Crystal record: MgY2Te4 (P-6m2)

This crystal was built from MgY2Se4 (P-6m2; itself a randomly generated crystal) by replacing Se by Te.

Method
We optimised the atoms and lattice with plane-wave PBE in VASP, keeping the symmetry. We then ran G0W0@PBEsol (VASP) on the result. For comparison we relaxed it with the machine-learned potential PET-OMat-S.

Computing times, on virtual CPUs of a shared server
Method | k-points | One run
PBE (VASP) | 5×5×2 | not given
MS2 (GPAW) | 5×5×2 | 5.8 min on 2 CPUs
HSE06 (VASP) | 3×3×1 | not given
G0W0@PBEsol (VASP) | 3×3×1 | not given
PET-OMat-S | n/a | under 1 s on 1 CPU
One run is the wall time to compute the 7-atom cell from scratch, at fixed geometry with those k-points, plus any analysis of its bands, orbitals and charges, which differs between methods.

The G0W0@PBEsol gap is rough, as its k-mesh is coarse. Spin-orbit coupling is left out of the properties listed below, though the crystal holds Te.

Structure
data_MgY2Te4
_symmetry_space_group_name_H-M 'P-6m2'
_symmetry_Int_Tables_number 187
_cell_length_a 5.222
_cell_length_b 5.222
_cell_length_c 12.092
_cell_angle_alpha 90
_cell_angle_beta 90
_cell_angle_gamma 120
loop_
_atom_site_label
_atom_site_fract_x
_atom_site_fract_y
_atom_site_fract_z
Mg1 0.3333 0.6667 0.5
Te1 0 0 0
Te2 0.3333 0.6667 0.2605
Te3 0 0 0.5
Y1 0 0 0.2337

Properties
Property | Method and value
Band gap (eV) | PBE gives 1.09, G0W0@PBEsol gives 2.04
Formation energy (eV/atom) | PBE gives −1.021, PET-OMat-S gives −1.032
Volume per atom (Å³) | PBE gives 40.79, PET-OMat-S gives 40.84
Bulk modulus (GPa) | PBE gives 33
Harmonic-mean electron mass (m_e) | PBE gives 1.050
Harmonic-mean hole mass (m_e) | PBE gives 0.72

In PBE the gap is nearly direct; the valence edge is mainly Te p; the conduction edge is mainly Y d. LDA in the program GPAW disagrees on the volume per atom, giving 37.78 Å³.

Stability
At 0 K, PBE finds no imaginary vibration at the zone centre, though local-orbital PBE in the program SIESTA finds almost no stiffness against one strain.